Relaxed structures from a DFT study of Ga on Ti's site in TiO2 (P42/mnm)

They can include metastable forms, forms that only their symmetry keeps from distorting, and reference structures, such as a clean host or a free molecule. Many lattices were held, and may come from another functional. Learned potentials proposed many of the starting structures, and made any amorphous part.

A supercell with the defect (1 Ga, 96 O and 47 Ti atoms, charge +1, net moment 2 μB), relaxed in HSE06:
144
Lattice="0 9.1924 8.8595 9.1924 0 -8.8595 0 9.1924 -8.8595" pbc="T T T"
O 7.836 7.837 -14.834
Ti 9.187 9.189 -14.558
O 8.306 5.508 -13.299
O 5.506 8.308 -13.297
O 8.292 10.092 -13.247
O 7.793 7.794 -11.802
Ti 4.591 9.17 -11.809
O 6 10.604 -11.811
O 7.782 12.386 -11.816
Ti 9.181 9.179 -11.683
O 8.295 5.491 -10.337
Ti 6.942 6.941 -10.305
O 5.488 8.296 -10.339
O 3.697 10.081 -10.342
O 8.295 10.09 -10.315
Ti 6.843 11.462 -10.337
O 5.488 12.898 -10.333
O 8.306 14.688 -10.34
O 7.788 3.182 -8.856
Ti 9.183 4.621 -8.853
O 5.997 6 -8.862
O 3.18 7.79 -8.856
O 7.786 7.789 -8.859
Ti 4.577 9.193 -8.856
O 5.995 10.598 -8.863
O 7.783 12.387 -8.859
Ti 9.148 13.758 -8.856
O 7.803 16.997 -8.854
O 1.39 10.585 -8.844
Ti 4.65 13.845 -8.83
O 8.28 0.915 -7.386
Ti 6.784 2.43 -7.394
O 5.475 3.72 -7.382
O 3.716 5.477 -7.382
O 8.29 5.485 -7.386
Ti 2.416 6.776 -7.402
Ti 6.832 6.86 -7.375
O 0.912 8.281 -7.387
O 5.482 8.29 -7.386
O 3.702 10.086 -7.386
O 8.295 10.088 -7.382
Ti 2.254 11.464 -7.416
Ti 6.899 11.506 -7.365
O 5.486 12.899 -7.385
O 8.297 14.681 -7.388
Ti 6.89 16.1 -7.366
O 1.357 10.55 -5.962
O 6.009 1.402 -5.921
O 3.198 3.2 -5.912
O 7.789 3.181 -5.914
Ti 4.561 4.563 -5.851
O 1.4 6.011 -5.92
O 5.99 5.992 -5.907
O 3.179 7.791 -5.914
O 7.783 7.784 -5.913
Ti 9.116 9.116 -5.884
Ti 4.612 9.221 -5.902
O 5.996 10.599 -5.915
O 3.182 12.377 -5.905
O 7.782 12.385 -5.914
Ti 4.522 13.716 -5.904
O 6.022 15.216 -5.906
O 3.707 0.898 -4.435
Ti 6.922 2.35 -4.417
O 0.895 3.71 -4.433
O 5.487 3.702 -4.431
O 3.7 5.489 -4.431
O 8.294 5.486 -4.435
Ti 6.874 6.835 -4.395
Ti 2.351 6.921 -4.426
O 0.898 8.292 -4.388
O 5.483 8.298 -4.433
O 3.686 10.083 -4.442
O 8.297 10.083 -4.442
Ti 2.301 11.469 -4.383
Ti 6.893 11.543 -4.425
O 0.889 12.881 -4.439
O 5.488 12.895 -4.444
O 3.702 14.681 -4.443
Ti 6.855 16.038 -4.416
Ti 2.35 16.081 -4.435
Ti 0.01 4.577 -2.951
O 1.41 6 -2.95
O 5.998 5.997 -2.953
O 3.192 7.782 -2.955
O 7.785 7.784 -2.963
O 1.402 10.593 -2.951
O 5.991 10.603 -2.967
O 3.185 12.375 -2.978
O 7.782 12.394 -2.969
O 1.409 15.182 -2.967
O 6.002 15.194 -2.982
O 3.2 16.976 -2.969
O 3.195 3.196 -2.946
Ti 4.589 4.587 -2.906
Ti 4.64 9.191 -2.949
Ti 0.028 13.787 -2.946
Ti 4.615 13.804 -2.945
Ti 2.332 2.336 -1.459
O 0.887 3.699 -1.485
O 3.705 5.491 -1.475
Ti 2.283 6.854 -1.487
Ti 6.96 6.951 -1.468
O 0.897 8.297 -1.454
O 5.497 8.307 -1.483
O 3.7 10.09 -1.476
O 8.282 10.1 -1.532
Ti 6.953 11.402 -1.465
Ti 2.317 11.489 -1.455
O 0.894 12.894 -1.479
O 5.481 12.905 -1.491
O 3.711 14.674 -1.493
Ti 2.199 16.135 -1.474
O 0.907 17.474 -1.532
Ti 4.585 13.781 -0.089
O 3.179 3.183 -0.009
O 1.405 5.998 -0.004
O 6.005 6.007 -0.007
O 3.194 7.786 0.001
Ti 4.564 9.186 0.009
O 1.403 10.598 0
O 6.011 10.597 0.005
O 3.195 12.39 -0.009
O 1.404 15.204 0.005
Ti 0.014 9.211 0.072
O 0.893 3.705 1.475
O 3.705 5.489 1.475
Ti 2.323 6.913 1.482
O 0.893 8.298 1.477
O 5.488 8.3 1.472
O 3.705 10.092 1.472
Ti 2.268 11.492 1.504
O 0.898 12.897 1.473
O 1.406 5.999 2.946
O 3.19 7.783 2.947
Ti 0.037 4.619 2.953
Ti 4.644 9.237 2.956
O 1.413 10.608 2.95
Ti 0.029 13.839 2.958
O 0.889 8.298 4.417
Ti 2.275 11.449 4.43
Ti 0.028 9.219 5.852
O 1.402 10.594 5.891
Ga 0.003 9.197 8.775
